Relaxed structures from a DFT study of CCCC adsorbed on Ni/Si-terminated NiSi(111)

They can include metastable forms and reference structures, such as a clean host or a free molecule. Learned potentials proposed many of the starting structures, and made any amorphous part.

A slab (C4Ni42Si48), relaxed in rev-vdW-DF2 with the first 51 atoms held:
94
Lattice="12.2077 0 0 -3.6401 9.4845 0 0 0 22.5" pbc="T T F"
Si 10.925 0.632 6
Si 5.643 3.794 6
Si 0.36 6.955 6
Ni 10.224 2.833 6.214
Ni 4.942 5.995 6.214
Ni -0.341 9.156 6.214
Si 5.426 0.475 6.349
Si 0.144 3.637 6.349
Si 7.069 6.798 6.349
Si 1.746 1.488 6.425
Si 8.671 4.65 6.425
Si 3.389 7.811 6.425
Ni 3.874 2.291 6.56
Ni -1.409 5.453 6.56
Ni 5.516 8.614 6.56
Si 8.455 1.331 6.774
Si 3.172 4.492 6.774
Si -2.11 7.654 6.774
Ni 6.365 2.25 7.511
Ni 1.083 5.412 7.511
Ni 8.008 8.573 7.511
Ni -0.119 1.743 7.78
Ni 6.806 4.905 7.78
Ni 1.523 8.066 7.78
Si 9.998 2.662 8.517
Si 4.716 5.824 8.517
Si -0.567 8.985 8.517
Ni 2.372 1.702 8.731
Ni 9.297 4.863 8.731
Ni 4.015 8.025 8.731
Si 6.102 0.357 8.942
Si 4.499 2.505 8.866
Si 0.82 3.518 8.942
Si -0.783 5.667 8.866
Si 7.745 6.68 8.942
Si 6.142 8.828 8.866
Ni 8.229 1.16 9.077
Ni 2.947 4.321 9.077
Ni -2.336 7.483 9.077
Si 0.603 0.2 9.291
Si 7.528 3.361 9.291
Si 2.246 6.522 9.291
Ni 10.721 1.119 10.028
Ni 5.438 4.28 10.028
Ni 0.156 7.441 10.028
Ni 4.236 0.612 10.297
Ni -1.046 3.773 10.297
Ni 5.879 6.934 10.297
Si 2.147 1.531 11.033
Si 9.072 4.692 11.033
Si 3.789 7.854 11.033
Ni 6.727 0.574 11.226
Ni 1.42 3.73 11.294
Ni 8.351 6.897 11.275
Si 8.865 1.389 11.407
Si 3.577 4.506 11.405
Si -0.08 5.557 11.387
Si -1.709 7.69 11.405
Si 5.166 2.378 11.453
Si 6.789 8.713 11.476
Ni 7.3 3.208 11.62
Ni 2.06 6.346 11.573
Ni -3.268 9.476 11.552
Si -0.342 2.203 11.819
Si 6.615 5.399 11.821
Si 1.325 8.559 11.79
Ni 9.771 3.157 12.582
Ni 4.529 6.308 12.552
Ni -1.955 5.724 12.692
Ni -0.869 9.435 12.688
Ni 3.273 2.583 12.844
Ni 4.902 8.971 12.827
Si 6.509 0.283 13.61
Ni 0.572 5.637 13.558
Ni 5.638 2.498 13.672
Si 1.262 3.392 13.675
Si 8.123 6.906 13.681
Ni 7.335 9.03 13.716
Si 0.876 0.423 13.856
Si 2.641 6.427 13.944
Si -0.919 7.415 13.946
Si 9.451 1.276 14.046
Si 7.78 2.966 13.972
Si 4.162 4.407 13.974
Ni 1.17 8.187 13.991
Ni -0.625 2.046 14.054
Ni 6.361 5.135 14.078
Si 4.167 0.902 14.329
Si -1.058 4.257 14.322
Si 5.753 7.381 14.301
C -2.459 6.562 14.585
C 7.641 4.38 15.25
C 9.923 5.331 15.317
C 8.755 4.759 15.749

A slab (C4Ni42Si48), relaxed in rev-vdW-DF2 with the first 51 atoms held:
94
Lattice="12.2077 0 0 -3.6401 9.4845 0 0 0 22.5" pbc="T T F"
Si 10.925 0.632 6
Si 5.643 3.794 6
Si 0.36 6.955 6
Ni 10.224 2.833 6.214
Ni 4.942 5.995 6.214
Ni -0.341 9.156 6.214
Si 5.426 0.475 6.349
Si 0.144 3.637 6.349
Si 7.069 6.798 6.349
Si 1.746 1.488 6.425
Si 8.671 4.65 6.425
Si 3.389 7.811 6.425
Ni 3.874 2.291 6.56
Ni -1.409 5.453 6.56
Ni 5.516 8.614 6.56
Si 8.455 1.331 6.774
Si 3.172 4.492 6.774
Si -2.11 7.654 6.774
Ni 6.365 2.25 7.511
Ni 1.083 5.412 7.511
Ni 8.008 8.573 7.511
Ni -0.119 1.743 7.78
Ni 6.806 4.905 7.78
Ni 1.523 8.066 7.78
Si 9.998 2.662 8.517
Si 4.716 5.824 8.517
Si -0.567 8.985 8.517
Ni 2.372 1.702 8.731
Ni 9.297 4.863 8.731
Ni 4.015 8.025 8.731
Si 6.102 0.357 8.942
Si 4.499 2.505 8.866
Si 0.82 3.518 8.942
Si -0.783 5.667 8.866
Si 7.745 6.68 8.942
Si 6.142 8.828 8.866
Ni 8.229 1.16 9.077
Ni 2.947 4.321 9.077
Ni -2.336 7.483 9.077
Si 0.603 0.2 9.291
Si 7.528 3.361 9.291
Si 2.246 6.522 9.291
Ni 10.721 1.119 10.028
Ni 5.438 4.28 10.028
Ni 0.156 7.441 10.028
Ni 4.236 0.612 10.297
Ni -1.046 3.773 10.297
Ni 5.879 6.934 10.297
Si 2.147 1.531 11.033
Si 9.072 4.692 11.033
Si 3.789 7.854 11.033
Ni 1.461 3.727 11.203
Ni 6.685 0.567 11.293
Ni 8.342 6.879 11.28
Si 3.582 4.503 11.397
Si -1.717 7.627 11.402
Si 8.834 1.342 11.458
Si 5.176 2.377 11.543
Si -0.066 5.521 11.516
Si 6.818 8.703 11.45
Ni 0.388 0.008 11.592
Ni 7.319 3.174 11.596
Ni 2.054 6.354 11.612
Si -0.286 2.235 11.779
Si 6.605 5.377 11.763
Si 1.288 8.525 11.789
Ni 4.53 6.268 12.438
Ni -0.846 9.44 12.486
Ni 9.794 3.122 12.606
Ni -1.971 5.712 12.841
Ni 4.947 8.864 12.778
Ni 3.298 2.661 12.863
Si 5.99 0.441 13.581
Si 1.285 3.474 13.589
Si 8.213 6.542 13.648
Ni 7.462 8.764 13.672
Ni 0.506 5.729 13.766
Ni 5.661 2.623 13.907
Si 7.953 3.699 13.889
Ni 0.886 8.194 13.939
Si 1.023 0.123 13.995
Si 9.736 1.086 14.022
Ni -0.422 1.891 13.979
Si 4.12 4.527 14.033
Ni 6.305 5.168 13.953
Si 2.719 6.579 14.053
Si -1.226 7.504 14.067
Si -1.013 4.093 14.29
Si 3.742 0.948 14.449
Si 5.834 7.301 14.359
C 4.075 7.897 14.58
C 3.77 9.276 14.565
C 7.392 2.204 14.775
C 8.101 1.034 14.913

A slab (C4Ni42Si48), relaxed in rev-vdW-DF2 with the first 51 atoms held:
94
Lattice="12.2077 0 0 -3.6401 9.4845 0 0 0 22.5" pbc="T T F"
Si 10.925 0.632 6
Si 5.643 3.794 6
Si 0.36 6.955 6
Ni 10.224 2.833 6.214
Ni 4.942 5.995 6.214
Ni -0.341 9.156 6.214
Si 5.426 0.475 6.349
Si 0.144 3.637 6.349
Si 7.069 6.798 6.349
Si 1.746 1.488 6.425
Si 8.671 4.65 6.425
Si 3.389 7.811 6.425
Ni 3.874 2.291 6.56
Ni -1.409 5.453 6.56
Ni 5.516 8.614 6.56
Si 8.455 1.331 6.774
Si 3.172 4.492 6.774
Si -2.11 7.654 6.774
Ni 6.365 2.25 7.511
Ni 1.083 5.412 7.511
Ni 8.008 8.573 7.511
Ni -0.119 1.743 7.78
Ni 6.806 4.905 7.78
Ni 1.523 8.066 7.78
Si 9.998 2.662 8.517
Si 4.716 5.824 8.517
Si -0.567 8.985 8.517
Ni 2.372 1.702 8.731
Ni 9.297 4.863 8.731
Ni 4.015 8.025 8.731
Si 6.102 0.357 8.942
Si 4.499 2.505 8.866
Si 0.82 3.518 8.942
Si -0.783 5.667 8.866
Si 7.745 6.68 8.942
Si 6.142 8.828 8.866
Ni 8.229 1.16 9.077
Ni 2.947 4.321 9.077
Ni -2.336 7.483 9.077
Si 0.603 0.2 9.291
Si 7.528 3.361 9.291
Si 2.246 6.522 9.291
Ni 10.721 1.119 10.028
Ni 5.438 4.28 10.028
Ni 0.156 7.441 10.028
Ni 4.236 0.612 10.297
Ni -1.046 3.773 10.297
Ni 5.879 6.934 10.297
Si 2.147 1.531 11.033
Si 9.072 4.692 11.033
Si 3.789 7.854 11.033
Ni 6.731 0.566 11.211
Ni 1.426 3.724 11.296
Ni 8.364 6.894 11.302
Si 8.856 1.375 11.411
Si 3.592 4.467 11.442
Si -0.07 5.548 11.398
Si -1.69 7.687 11.399
Si 5.204 2.36 11.497
Si 6.792 8.723 11.485
Ni -3.262 9.47 11.542
Ni 7.322 3.196 11.646
Ni 2.075 6.327 11.571
Si 6.635 5.396 11.705
Si -0.334 2.198 11.808
Si 1.334 8.547 11.778
Ni 9.784 3.136 12.54
Ni 4.51 6.3 12.531
Ni -1.926 5.731 12.708
Ni -0.877 9.399 12.703
Ni 3.292 2.488 12.816
Ni 4.927 8.988 12.842
Si 6.543 0.256 13.599
Ni 0.637 5.56 13.569
Si 1.301 3.334 13.661
Ni 6.098 4.721 13.705
Si 8.387 7.254 13.706
Ni 5.671 2.401 13.764
Ni 7.242 9.092 13.795
Si 0.844 0.386 13.881
Si 2.724 6.374 13.943
Si 9.398 1.356 14.049
Ni -0.625 2.041 14.035
Si -0.749 7.377 13.983
Ni 1.292 8.122 13.977
Si 7.786 3.117 14.203
Si 3.983 4.217 14.152
Si 5.958 7.118 14.238
Si 4.198 0.805 14.314
Si -1.054 4.207 14.298
C 7.346 5.854 14.627
C -2.307 6.662 14.573
C 9.689 5.271 14.816
C 8.29 4.843 14.889

A slab (C4Ni42Si48), relaxed in rev-vdW-DF2 with the first 51 atoms held:
94
Lattice="12.2077 0 0 -3.6401 9.4845 0 0 0 22.5" pbc="T T F"
Si 10.925 0.632 6
Si 5.643 3.794 6
Si 0.36 6.955 6
Ni 10.224 2.833 6.214
Ni 4.942 5.995 6.214
Ni -0.341 9.156 6.214
Si 5.426 0.475 6.349
Si 0.144 3.637 6.349
Si 7.069 6.798 6.349
Si 1.746 1.488 6.425
Si 8.671 4.65 6.425
Si 3.389 7.811 6.425
Ni 3.874 2.291 6.56
Ni -1.409 5.453 6.56
Ni 5.516 8.614 6.56
Si 8.455 1.331 6.774
Si 3.172 4.492 6.774
Si -2.11 7.654 6.774
Ni 6.365 2.25 7.511
Ni 1.083 5.412 7.511
Ni 8.008 8.573 7.511
Ni -0.119 1.743 7.78
Ni 6.806 4.905 7.78
Ni 1.523 8.066 7.78
Si 9.998 2.662 8.517
Si 4.716 5.824 8.517
Si -0.567 8.985 8.517
Ni 2.372 1.702 8.731
Ni 9.297 4.863 8.731
Ni 4.015 8.025 8.731
Si 6.102 0.357 8.942
Si 4.499 2.505 8.866
Si 0.82 3.518 8.942
Si -0.783 5.667 8.866
Si 7.745 6.68 8.942
Si 6.142 8.828 8.866
Ni 8.229 1.16 9.077
Ni 2.947 4.321 9.077
Ni -2.336 7.483 9.077
Si 0.603 0.2 9.291
Si 7.528 3.361 9.291
Si 2.246 6.522 9.291
Ni 10.721 1.119 10.028
Ni 5.438 4.28 10.028
Ni 0.156 7.441 10.028
Ni 4.236 0.612 10.297
Ni -1.046 3.773 10.297
Ni 5.879 6.934 10.297
Si 2.147 1.531 11.033
Si 9.072 4.692 11.033
Si 3.789 7.854 11.033
Ni 1.42 3.724 11.202
Ni 8.368 6.87 11.224
Ni 6.674 0.587 11.397
Si 8.837 1.344 11.419
Si 5.132 2.412 11.412
Si 3.565 4.487 11.416
Si -1.694 7.685 11.435
Ni 7.36 3.219 11.521
Si -0.13 5.526 11.521
Si 6.823 8.694 11.476
Ni 0.384 0.005 11.594
Ni 2.011 6.333 11.597
Si -0.289 2.219 11.775
Si 6.573 5.397 11.819
Si 1.281 8.528 11.805
Ni 9.842 3.143 12.497
Ni 4.422 6.245 12.624
Ni -0.802 9.482 12.617
Ni 3.196 2.617 12.805
Ni 4.934 8.893 12.82
Ni -2.038 5.771 12.894
Ni 6.185 2.313 13.361
Si 1.198 3.501 13.586
Si 8.165 6.692 13.593
Ni 7.322 8.869 13.75
Ni 0.359 5.716 13.768
Si 0.889 0.05 13.98
Si 9.501 1.228 13.972
Ni -0.508 1.887 13.974
Si 8.234 3.814 14
Si 2.482 6.444 13.982
Ni 1.068 8.261 14.039
Si 3.05 9.394 14.015
Si 3.953 4.391 14.067
Ni 6.394 5.047 14.053
Si -1.131 7.591 14.052
Si 4.281 1.108 14.21
Si 5.792 7.261 14.231
Si -1.154 4.064 14.385
C 8.075 2.138 14.831
C 5.423 3.62 14.94
C 6.839 1.516 15.107
C 5.541 2.234 15.218

A slab (C4Ni42Si48), relaxed in rev-vdW-DF2 with the first 51 atoms held:
94
Lattice="12.2077 0 0 -3.6401 9.4845 0 0 0 22.5" pbc="T T F"
Si 10.925 0.632 6
Si 5.643 3.794 6
Si 0.36 6.955 6
Ni 10.224 2.833 6.214
Ni 4.942 5.995 6.214
Ni -0.341 9.156 6.214
Si 5.426 0.475 6.349
Si 0.144 3.637 6.349
Si 7.069 6.798 6.349
Si 1.746 1.488 6.425
Si 8.671 4.65 6.425
Si 3.389 7.811 6.425
Ni 3.874 2.291 6.56
Ni -1.409 5.453 6.56
Ni 5.516 8.614 6.56
Si 8.455 1.331 6.774
Si 3.172 4.492 6.774
Si -2.11 7.654 6.774
Ni 6.365 2.25 7.511
Ni 1.083 5.412 7.511
Ni 8.008 8.573 7.511
Ni -0.119 1.743 7.78
Ni 6.806 4.905 7.78
Ni 1.523 8.066 7.78
Si 9.998 2.662 8.517
Si 4.716 5.824 8.517
Si -0.567 8.985 8.517
Ni 2.372 1.702 8.731
Ni 9.297 4.863 8.731
Ni 4.015 8.025 8.731
Si 6.102 0.357 8.942
Si 4.499 2.505 8.866
Si 0.82 3.518 8.942
Si -0.783 5.667 8.866
Si 7.745 6.68 8.942
Si 6.142 8.828 8.866
Ni 8.229 1.16 9.077
Ni 2.947 4.321 9.077
Ni -2.336 7.483 9.077
Si 0.603 0.2 9.291
Si 7.528 3.361 9.291
Si 2.246 6.522 9.291
Ni 10.721 1.119 10.028
Ni 5.438 4.28 10.028
Ni 0.156 7.441 10.028
Ni 4.236 0.612 10.297
Ni -1.046 3.773 10.297
Ni 5.879 6.934 10.297
Si 2.147 1.531 11.033
Si 9.072 4.692 11.033
Si 3.789 7.854 11.033
Ni 6.73 0.531 11.225
Ni 8.352 6.879 11.213
Si 8.867 1.322 11.441
Si 5.222 2.361 11.436
Ni 1.393 3.752 11.364
Si 3.549 4.506 11.397
Si -1.71 7.637 11.411
Si -0.109 5.575 11.482
Si 6.78 8.676 11.536
Ni 7.328 3.158 11.583
Ni 2.084 6.392 11.557
Ni -3.273 9.478 11.598
Si -0.333 2.203 11.793
Si 6.641 5.373 11.78
Si 1.276 8.554 11.802
Ni 4.561 6.259 12.5
Ni 9.773 3.138 12.556
Ni -0.864 9.417 12.575
Ni 3.323 2.522 12.695
Ni -2.021 5.816 12.884
Ni 4.854 8.896 12.966
Ni 0.959 5.356 13.49
Si 6.476 0.392 13.586
Si 8.129 6.624 13.59
Ni 5.685 2.555 13.728
Si 3.077 7.283 13.846
Ni 7.28 8.852 13.764
Si 4.194 4.343 13.909
Si 0.837 0.09 13.972
Ni -0.511 1.892 14.037
Si 1.507 3.147 14.032
Si 7.84 3.217 13.964
Si -0.899 4.133 13.978
Ni 6.403 5.031 13.984
Ni 1.014 8.345 14.01
Si 9.472 1.277 14.081
Si -1.401 7.646 14.156
Si 4.059 1.05 14.254
Si 5.825 7.204 14.455
C 2.51 4.645 14.785
C 2.224 6.009 15.049
C 0.971 6.631 15.29
C -0.116 7.305 15.444
